Relaxed structures: In0.6875Ga0.3125As/In0.375Al0.25Ga0.375As on In0.5Al0.5As(001)

Each layer is strained to the substrate's lattice, and an alloy is one quasirandom cell.

Bulk In0.375Al0.25Ga0.375As, strained in its (001) plane (4 Al, 16 As, 6 Ga and 6 In atoms), relaxed in r2SCAN+rVV10:
32
Lattice="8.3099 0 0 0 8.3099 0 0 0 11.5144" pbc="T T T"
Al 4.16 4.189 0.669
In 8.309 4.187 0.667
In 4.156 8.278 0.67
In 8.306 8.277 0.669
As 2.189 4.255 2.131
As 6.127 4.251 2.134
As 2.076 8.213 2.25
As 6.232 8.212 2.251
In 2.116 2.114 3.647
In 6.198 2.112 3.649
Al 2.107 6.196 3.643
Ga 6.199 6.194 3.652
As 0.001 6.124 4.981
As 0.001 2.181 5.149
As 4.151 6.227 5.089
As 4.158 2.072 5.257
Ga 0 4.192 6.517
Ga 4.153 4.185 6.529
In 0.004 8.269 6.526
Ga 4.157 8.273 6.541
As 2.076 4.171 7.9
As 6.231 4.171 7.892
As 2.185 8.302 8.005
As 6.133 8.301 7.995
Al 2.109 2.111 9.306
Ga 6.198 2.112 9.308
Al 2.108 6.206 9.297
Ga 6.196 6.204 9.299
As 0 2.077 10.621
As -0.001 6.233 10.568
As 4.152 2.185 10.734
As 4.151 6.124 10.683

A superlattice of the two layers (6 Al, 48 As, 13 Ga and 29 In atoms), relaxed in r2SCAN:
96
Lattice="8.3099 0 0 0 8.3099 0 0 0 35.3678" pbc="T T T"
In 0.003 4.21 0.758
In 4.151 4.2 0.758
In 0.005 8.262 0.777
Ga 4.154 8.263 0.772
As 2.19 8.28 2.248
As 6.124 8.292 2.232
As 2.078 4.177 2.307
As 6.232 4.163 2.29
In 2.12 2.071 3.824
In 6.192 2.07 3.824
In 6.194 6.234 3.824
In 2.124 6.235 3.87
As 0 2.067 5.342
As 8.292 6.242 5.334
As 4.157 2.182 5.466
As 4.184 6.132 5.46
Ga 4.175 4.171 6.92
In 8.285 4.167 6.9
In 4.178 8.303 6.894
In 8.283 8.299 6.897
As 2.177 4.25 8.341
As 6.128 4.152 8.428
As 2.077 8.216 8.398
As 6.228 0.004 8.486
In 2.107 2.084 9.806
Ga 6.191 2.077 9.811
Ga 2.116 6.233 9.798
Ga 6.201 6.234 9.806
As 0.004 6.217 11.102
As 8.206 2.091 11.18
As 4.158 6.319 11.216
As 4.249 1.987 11.292
In 4.178 4.169 12.715
In 8.288 4.173 12.713
Ga 4.179 8.296 12.701
In 8.292 8.292 12.702
As 2.189 0.016 14.14
As 2.079 4.135 14.23
As 6.126 8.301 14.188
As 6.233 4.156 14.282
In 2.122 6.249 15.724
In 2.122 2.058 15.79
In 6.195 2.055 15.803
In 6.193 6.25 15.784
As 0.019 6.263 17.239
As 0.007 2.046 17.318
As 4.155 2.159 17.441
As 4.139 6.147 17.363
In 0.007 4.192 18.808
Al 4.152 4.193 18.818
In 0.007 8.27 18.869
In 4.149 8.272 18.87
As 2.188 4.26 20.276
As 6.129 4.258 20.266
As 2.077 8.208 20.436
As 6.234 8.204 20.421
In 2.116 2.123 21.787
In 6.198 2.119 21.778
Al 2.107 6.186 21.794
Ga 6.197 6.184 21.798
As 0 6.118 23.11
As 4.152 6.221 23.22
As 8.309 2.181 23.271
As 4.161 2.072 23.378
Ga 0 4.188 24.628
Ga 4.154 4.179 24.639
In 0.006 8.268 24.636
Ga 4.158 8.272 24.654
As 2.077 4.168 25.99
As 6.231 4.169 25.98
As 2.185 8.302 26.108
As 6.135 8.3 26.095
Al 2.108 2.118 27.384
Ga 6.198 2.12 27.385
Al 2.108 6.197 27.375
Ga 6.196 6.194 27.376
As 8.309 6.215 28.63
As 0 2.096 28.683
As 4.15 6.108 28.745
As 4.152 2.203 28.795
In 4.155 8.283 30.191
In 8.306 8.281 30.196
In 0 4.187 30.262
Al 4.16 4.19 30.259
As 2.192 4.257 31.721
As 6.125 4.251 31.726
As 2.078 8.215 31.743
As 6.229 8.22 31.746
In 2.116 2.075 33.176
In 6.196 2.075 33.189
Al 2.105 6.243 33.17
Ga 6.197 6.244 33.175
As 0.001 6.23 34.476
As 4.148 6.329 34.589
As 0.006 2.084 34.666
As 4.151 1.975 34.778
